Relaxed crystal structures

Mg(CO2)(SO4) (Imm2), relaxed in r2SCAN:
{"group": "Imm2", "cell": {"a": 5.413, "b": 6.246, "c": 7.056}, "sites": [["Mg", "2a", 0, 0, 0], ["C", "2b", 0, 0.5, 0.2656], ["S", "2b", 0, 0.5, 0.8049], ["O", "4c", 0.2779, 0, 0.1844], ["O", "4c", 0.2862, 0, 0.7677], ["O", "4d", 0, 0.3104, 0.9292]]}

Si2CO6 (R-3m), relaxed in r2SCAN:
{"group": "R-3m", "cell": {"a": 5.33, "c": 12.671}, "sites": [["Si", "6c", 0, 0, 0.1259], ["O", "3a", 0, 0, 0], ["O", "9d", 0.5, 0, 0.5], ["C", "3b", 0, 0, 0.5], ["O", "6c", 0, 0, 0.4083]]}

CaCO3 (Cmcm), relaxed in r2SCAN:
{"group": "Cmcm", "cell": {"a": 3.633, "b": 8.378, "c": 8.304}, "sites": [["Ca", "4a", 0, 0, 0], ["C", "4c", 0, 0.2845, 0.25], ["O", "4c", 0, 0.1322, 0.25], ["O", "8f", 0, 0.3607, 0.1148]]}
